Relaxed point defects in ZrAlGa2 (P4/mmm)

Each is one defect in a periodic cell, named by the atoms that it adds and removes. Nearby atoms may have rearranged, and its site needn't be the most stable one. Unless it was free, the lattice is the bulk crystal's, which may come from another functional.

One interstitial H atom (Al2Ga4HZr2), relaxed in r2SCAN with the lattice free:
9
Lattice="3.8466 0.0047 3.8765 3.8466 4.8442 -0.0058 -3.8466 0.0048 3.8765" pbc="T T T"
Ga 1.993 0.522 1.939
Ga 0.069 2.405 1.941
Al -1.853 2.213 3.879
Al 1.994 2.396 3.877
H 5.84 3.919 3.886
Zr 0.061 4.645 3.877
Zr 3.926 4.645 3.877
Ga 1.994 0.53 5.824
Ga 0.071 2.41 5.817
